Relaxed structures from a DFT study of the reaction Si3H8(g) → SiH(SiH3)2* + H* (dissociative adsorption) at neighbouring atoms of two dimers in one row (bare Si and bare Si) on otherwise H-covered Si(001)-2×1

They can include metastable forms and reference structures, such as a clean host or a free molecule. Learned potentials proposed many of the starting structures, and made any amorphous part.

A slab (H54Si115), relaxed in r2SCAN+rVV10 with the first 64 atoms held:
169
Lattice="15.3748 0 0 0 15.3748 0 0 0 27.5" pbc="T T F"
H 1.922 0.789 6
H 5.766 0.789 6
H 9.609 0.789 6
H 13.453 0.789 6
H 1.922 3.055 6
H 5.766 3.055 6
H 9.609 3.055 6
H 13.453 3.055 6
H 1.922 4.633 6
H 5.766 4.633 6
H 9.609 4.633 6
H 13.453 4.633 6
H 1.922 6.899 6
H 5.766 6.899 6
H 9.609 6.899 6
H 13.453 6.899 6
H 1.922 8.476 6
H 5.766 8.476 6
H 9.609 8.476 6
H 13.453 8.476 6
H 1.922 10.742 6
H 5.766 10.742 6
H 9.609 10.742 6
H 13.453 10.742 6
H 1.922 12.32 6
H 5.766 12.32 6
H 9.609 12.32 6
H 13.453 12.32 6
H 1.922 14.586 6
H 5.766 14.586 6
H 9.609 14.586 6
H 13.453 14.586 6
Si 1.922 1.922 6.968
Si 5.766 1.922 6.968
Si 9.609 1.922 6.968
Si 13.453 1.922 6.968
Si 1.922 5.766 6.968
Si 5.766 5.766 6.968
Si 9.609 5.766 6.968
Si 13.453 5.766 6.968
Si 1.922 9.609 6.968
Si 5.766 9.609 6.968
Si 9.609 9.609 6.968
Si 13.453 9.609 6.968
Si 1.922 13.453 6.968
Si 5.766 13.453 6.968
Si 9.609 13.453 6.968
Si 13.453 13.453 6.968
Si 0 1.922 8.327
Si 3.844 1.922 8.327
Si 7.687 1.922 8.327
Si 11.531 1.922 8.327
Si 0 5.766 8.327
Si 3.844 5.766 8.327
Si 7.687 5.766 8.327
Si 11.531 5.766 8.327
Si 0 9.609 8.327
Si 3.844 9.609 8.327
Si 7.687 9.609 8.327
Si 11.531 9.609 8.327
Si 0 13.453 8.327
Si 3.844 13.453 8.327
Si 7.687 13.453 8.327
Si 11.531 13.453 8.327
Si 7.656 0 9.687
Si 11.56 0 9.686
Si 15.339 -0.001 9.686
Si 3.87 3.843 9.681
Si 7.65 3.845 9.683
Si 11.56 3.845 9.685
Si 15.339 3.843 9.683
Si 3.878 7.687 9.684
Si 7.657 7.686 9.683
Si 11.571 7.684 9.678
Si 15.344 7.687 9.684
Si 3.876 11.533 9.681
Si 7.653 11.531 9.685
Si 11.565 11.533 9.682
Si 15.341 11.532 9.685
Si 3.882 15.373 9.689
Si 9.618 7.693 10.948
Si 1.918 3.841 10.959
Si 9.601 3.837 10.961
Si 1.924 7.688 10.96
Si 1.922 11.533 10.957
Si 9.612 11.548 10.953
Si 1.922 15.37 10.957
Si 9.608 15.365 10.965
Si 5.757 3.834 11.121
Si 13.45 3.838 11.124
Si 5.768 7.696 11.125
Si 13.454 7.694 11.125
Si 5.759 11.544 11.122
Si 13.453 11.538 11.125
Si 5.772 15.362 11.138
Si 13.448 15.367 11.128
Si 1.918 1.917 12.273
Si 9.604 1.916 12.277
Si 1.918 5.764 12.274
Si 9.614 5.774 12.269
Si 1.926 9.611 12.275
Si 9.63 9.617 12.254
Si 1.923 13.451 12.278
Si 9.587 13.451 12.295
Si 5.765 1.918 12.529
Si 13.446 1.916 12.527
Si 5.738 5.763 12.51
Si 13.456 5.765 12.516
Si 5.772 9.622 12.517
Si 13.452 9.618 12.525
Si 13.433 13.45 12.541
Si 5.797 13.445 12.554
Si 7.81 9.785 13.727
Si 0.103 1.915 13.765
Si 3.731 1.915 13.766
Si 7.794 1.901 13.774
Si 11.417 1.908 13.77
Si 7.761 5.725 13.751
Si 0.104 5.762 13.765
Si 3.725 5.76 13.778
Si 11.431 5.757 13.763
Si 0.108 9.616 13.762
Si 3.743 9.616 13.768
Si 11.426 9.666 13.767
Si 0.103 13.45 13.765
Si 3.744 13.449 13.764
Si 7.815 13.353 13.826
Si 11.399 13.428 13.783
Si 8.47 7.759 14.659
Si 10.855 7.711 14.941
Si 0.706 3.838 14.983
Si 3.113 3.832 14.987
Si 8.416 3.827 14.993
Si 10.822 3.838 14.986
Si 0.705 7.69 14.977
Si 3.11 7.693 14.976
Si 0.718 11.532 14.989
Si 3.128 11.534 14.99
Si 10.705 11.535 15.017
Si 8.386 15.337 14.984
Si 0.716 15.369 14.986
Si 3.124 15.367 14.986
Si 10.797 15.361 14.988
Si 8.28 11.513 15.287
H 5.97 9.072 16.155
H 8.062 7.824 16.34
H 0.181 -0.001 16.38
H 3.658 0.001 16.381
H 7.87 0.008 16.386
H 11.335 0.005 16.382
H 0.172 3.841 16.378
H 3.637 3.826 16.386
H 7.879 3.857 16.386
H 11.348 3.853 16.384
H 0.181 7.689 16.376
H 3.618 7.693 16.383
H 11.208 7.697 16.392
H 0.181 11.525 16.383
H 3.665 11.525 16.385
H 11.383 11.517 16.352
H 5.564 5.579 16.787
Si 6.851 8.435 17.163
Si 5.951 6.42 17.948
H 9.293 10.103 18.313
Si 7.872 9.91 18.674
H 7.113 11.181 18.676
H 6.977 5.722 18.761
H 4.759 6.709 18.784
H 7.806 9.277 20.022

A slab (H54Si115), relaxed in r2SCAN+rVV10 with the first 64 atoms held:
169
Lattice="15.3748 0 0 0 15.3748 0 0 0 27.5" pbc="T T F"
H 1.922 0.789 6
H 5.766 0.789 6
H 9.609 0.789 6
H 13.453 0.789 6
H 1.922 3.055 6
H 5.766 3.055 6
H 9.609 3.055 6
H 13.453 3.055 6
H 1.922 4.633 6
H 5.766 4.633 6
H 9.609 4.633 6
H 13.453 4.633 6
H 1.922 6.899 6
H 5.766 6.899 6
H 9.609 6.899 6
H 13.453 6.899 6
H 1.922 8.476 6
H 5.766 8.476 6
H 9.609 8.476 6
H 13.453 8.476 6
H 1.922 10.742 6
H 5.766 10.742 6
H 9.609 10.742 6
H 13.453 10.742 6
H 1.922 12.32 6
H 5.766 12.32 6
H 9.609 12.32 6
H 13.453 12.32 6
H 1.922 14.586 6
H 5.766 14.586 6
H 9.609 14.586 6
H 13.453 14.586 6
Si 1.922 1.922 6.968
Si 5.766 1.922 6.968
Si 9.609 1.922 6.968
Si 13.453 1.922 6.968
Si 1.922 5.766 6.968
Si 5.766 5.766 6.968
Si 9.609 5.766 6.968
Si 13.453 5.766 6.968
Si 1.922 9.609 6.968
Si 5.766 9.609 6.968
Si 9.609 9.609 6.968
Si 13.453 9.609 6.968
Si 1.922 13.453 6.968
Si 5.766 13.453 6.968
Si 9.609 13.453 6.968
Si 13.453 13.453 6.968
Si 0 1.922 8.327
Si 3.844 1.922 8.327
Si 7.687 1.922 8.327
Si 11.531 1.922 8.327
Si 0 5.766 8.327
Si 3.844 5.766 8.327
Si 7.687 5.766 8.327
Si 11.531 5.766 8.327
Si 0 9.609 8.327
Si 3.844 9.609 8.327
Si 7.687 9.609 8.327
Si 11.531 9.609 8.327
Si 0 13.453 8.327
Si 3.844 13.453 8.327
Si 7.687 13.453 8.327
Si 11.531 13.453 8.327
Si 3.871 0.001 9.681
Si 7.651 -0.001 9.682
Si 15.342 0 9.683
Si 3.882 3.845 9.689
Si 7.655 3.843 9.686
Si 11.561 3.844 9.685
Si 15.34 3.844 9.684
Si 3.874 7.685 9.681
Si 7.652 7.688 9.686
Si 11.56 7.688 9.687
Si 15.34 7.686 9.684
Si 3.878 11.53 9.684
Si 7.657 11.532 9.684
Si 11.571 11.533 9.679
Si 15.345 11.531 9.684
Si 11.564 15.373 9.684
Si 1.921 0 10.96
Si 9.605 0.011 10.957
Si 1.922 3.845 10.956
Si 9.608 3.856 10.962
Si 1.92 7.683 10.956
Si 9.605 7.68 10.964
Si 1.925 11.528 10.96
Si 9.616 11.527 10.95
Si 5.759 0.009 11.119
Si 13.454 0.004 11.124
Si 5.772 3.854 11.137
Si 13.45 3.851 11.125
Si 5.758 7.673 11.121
Si 13.452 7.681 11.125
Si 5.769 11.522 11.126
Si 13.456 11.525 11.124
Si 1.921 1.924 12.274
Si 9.609 1.931 12.273
Si 1.921 5.763 12.275
Si 9.589 5.77 12.293
Si 1.924 9.603 12.274
Si 9.625 9.614 12.276
Si 9.624 13.45 12.263
Si 1.923 13.451 12.275
Si 5.766 1.923 12.529
Si 13.452 1.928 12.523
Si 13.435 5.767 12.537
Si 5.766 9.593 12.517
Si 13.454 9.601 12.525
Si 5.742 13.457 12.509
Si 13.465 13.451 12.516
Si 5.795 5.771 12.553
Si 7.77 13.496 13.742
Si 0.106 1.926 13.765
Si 3.734 1.925 13.768
Si 7.798 1.941 13.768
Si 11.424 1.939 13.764
Si 0.101 5.764 13.762
Si 3.741 5.763 13.76
Si 11.402 5.79 13.779
Si 7.814 5.857 13.823
Si 7.788 9.436 13.755
Si 0.109 9.602 13.764
Si 3.739 9.593 13.766
Si 11.433 9.558 13.775
Si 0.111 13.45 13.769
Si 3.73 13.454 13.779
Si 11.44 13.461 13.758
Si 8.478 11.466 14.651
Si 10.856 11.513 14.943
Si 0.708 0.003 14.984
Si 3.115 0.007 14.988
Si 8.435 0.017 14.981
Si 10.836 0.007 14.977
Si 0.716 3.847 14.985
Si 3.124 3.848 14.986
Si 8.391 3.877 14.982
Si 10.802 3.857 14.985
Si 0.713 7.681 14.985
Si 3.119 7.675 14.986
Si 10.716 7.683 15.018
Si 0.717 11.524 14.983
Si 3.126 11.517 14.978
Si 8.288 7.695 15.281
H 7.853 11.219 16.273
H 5.688 13.603 16.288
H 0.175 0 16.379
H 3.636 0.015 16.389
H 0.182 3.842 16.38
H 3.658 3.844 16.38
H 7.874 3.831 16.384
H 11.341 3.841 16.378
H 0.178 7.686 16.379
H 3.644 7.672 16.383
H 11.396 7.694 16.351
H 0.191 11.526 16.381
H 3.657 11.505 16.376
H 11.209 11.536 16.394
H 7.907 15.365 16.378
H 11.359 15.369 16.376
H 5.441 9.001 17.429
Si 5.965 13.269 17.707
Si 7.418 11.421 17.769
H 8.708 11.728 18.438
H 4.7 12.908 18.392
H 6.589 14.425 18.395
Si 6.415 9.424 18.461
H 7.421 8.378 18.744
H 5.677 9.768 19.71

A slab (H54Si115), relaxed in r2SCAN+rVV10 with the first 64 atoms held:
169
Lattice="15.3748 0 0 0 15.3748 0 0 0 27.5" pbc="T T F"
H 1.922 0.789 6
H 5.766 0.789 6
H 9.609 0.789 6
H 13.453 0.789 6
H 1.922 3.055 6
H 5.766 3.055 6
H 9.609 3.055 6
H 13.453 3.055 6
H 1.922 4.633 6
H 5.766 4.633 6
H 9.609 4.633 6
H 13.453 4.633 6
H 1.922 6.899 6
H 5.766 6.899 6
H 9.609 6.899 6
H 13.453 6.899 6
H 1.922 8.476 6
H 5.766 8.476 6
H 9.609 8.476 6
H 13.453 8.476 6
H 1.922 10.742 6
H 5.766 10.742 6
H 9.609 10.742 6
H 13.453 10.742 6
H 1.922 12.32 6
H 5.766 12.32 6
H 9.609 12.32 6
H 13.453 12.32 6
H 1.922 14.586 6
H 5.766 14.586 6
H 9.609 14.586 6
H 13.453 14.586 6
Si 1.922 1.922 6.968
Si 5.766 1.922 6.968
Si 9.609 1.922 6.968
Si 13.453 1.922 6.968
Si 1.922 5.766 6.968
Si 5.766 5.766 6.968
Si 9.609 5.766 6.968
Si 13.453 5.766 6.968
Si 1.922 9.609 6.968
Si 5.766 9.609 6.968
Si 9.609 9.609 6.968
Si 13.453 9.609 6.968
Si 1.922 13.453 6.968
Si 5.766 13.453 6.968
Si 9.609 13.453 6.968
Si 13.453 13.453 6.968
Si 0 1.922 8.327
Si 3.844 1.922 8.327
Si 7.687 1.922 8.327
Si 11.531 1.922 8.327
Si 0 5.766 8.327
Si 3.844 5.766 8.327
Si 7.687 5.766 8.327
Si 11.531 5.766 8.327
Si 0 9.609 8.327
Si 3.844 9.609 8.327
Si 7.687 9.609 8.327
Si 11.531 9.609 8.327
Si 0 13.453 8.327
Si 3.844 13.453 8.327
Si 7.687 13.453 8.327
Si 11.531 13.453 8.327
Si 3.882 -0.001 9.689
Si 7.656 0 9.687
Si 11.561 0.001 9.685
Si 15.339 0 9.685
Si 3.872 3.843 9.68
Si 7.652 3.844 9.681
Si 11.567 3.843 9.68
Si 15.342 3.843 9.682
Si 3.878 7.689 9.684
Si 7.658 7.688 9.684
Si 11.571 7.686 9.679
Si 15.344 7.688 9.685
Si 3.874 11.533 9.682
Si 7.651 11.53 9.687
Si 11.557 11.529 9.688
Si 15.339 11.532 9.685
Si 9.61 3.827 10.949
Si 1.922 0 10.955
Si 1.921 3.843 10.959
Si 1.925 7.693 10.961
Si 9.618 7.694 10.951
Si 1.92 11.534 10.958
Si 9.602 11.537 10.966
Si 9.608 15.36 10.963
Si 5.76 3.834 11.117
Si 13.454 3.838 11.123
Si 5.769 7.702 11.126
Si 13.455 7.693 11.125
Si 5.757 11.546 11.124
Si 13.45 11.538 11.125
Si 5.772 15.362 11.137
Si 13.449 15.37 11.127
Si 9.63 5.76 12.249
Si 1.921 1.921 12.274
Si 9.608 1.912 12.273
Si 1.922 5.767 12.271
Si 1.925 9.615 12.279
Si 9.615 9.605 12.282
Si 9.585 13.448 12.296
Si 1.919 13.456 12.275
Si 5.765 1.919 12.526
Si 13.45 1.918 12.528
Si 5.743 5.765 12.501
Si 13.464 5.764 12.516
Si 5.766 9.627 12.525
Si 13.45 9.618 12.525
Si 13.43 13.453 12.537
Si 5.797 13.447 12.556
Si 7.78 5.721 13.716
Si 0.107 1.92 13.767
Si 3.735 1.919 13.767
Si 7.795 1.902 13.767
Si 11.418 1.907 13.77
Si 0.112 5.765 13.768
Si 3.731 5.765 13.77
Si 11.436 5.752 13.757
Si 0.105 9.617 13.763
Si 3.739 9.625 13.778
Si 11.428 9.667 13.776
Si 7.785 9.8 13.772
Si 7.816 13.354 13.829
Si 11.399 13.428 13.78
Si 0.098 13.457 13.76
Si 3.74 13.456 13.759
Si 8.479 7.753 14.629
Si 10.855 7.705 14.933
Si 0.717 3.842 14.987
Si 3.126 3.841 14.986
Si 8.416 3.832 14.979
Si 10.822 3.837 14.985
Si 0.711 7.694 14.981
Si 3.119 7.693 14.978
Si 0.705 11.539 14.983
Si 3.11 11.549 14.988
Si 10.707 11.539 15.022
Si 8.387 15.341 14.982
Si 0.716 15.372 14.985
Si 3.124 15.371 14.985
Si 10.798 15.36 14.987
Si 8.281 11.534 15.318
H 8.079 7.94 16.311
H 0.181 0.001 16.38
H 3.658 0 16.38
H 7.871 0.015 16.384
H 11.337 0.003 16.38
H 0.184 3.846 16.382
H 3.664 3.849 16.381
H 7.853 3.871 16.365
H 11.348 3.851 16.383
H 0.186 7.689 16.379
H 3.637 7.674 16.382
H 11.184 7.677 16.391
H 0.17 11.534 16.378
H 11.396 11.527 16.351
H 3.625 11.566 16.389
H 6.214 6.403 16.477
H 5.358 9.896 16.835
Si 7.047 7.306 17.312
H 9.526 5.468 17.948
Si 5.874 9.2 18.033
Si 8.477 6.14 18.752
H 6.79 10.061 18.814
H 4.751 8.739 18.89
H 7.692 5.139 19.514
H 9.101 7.111 19.684
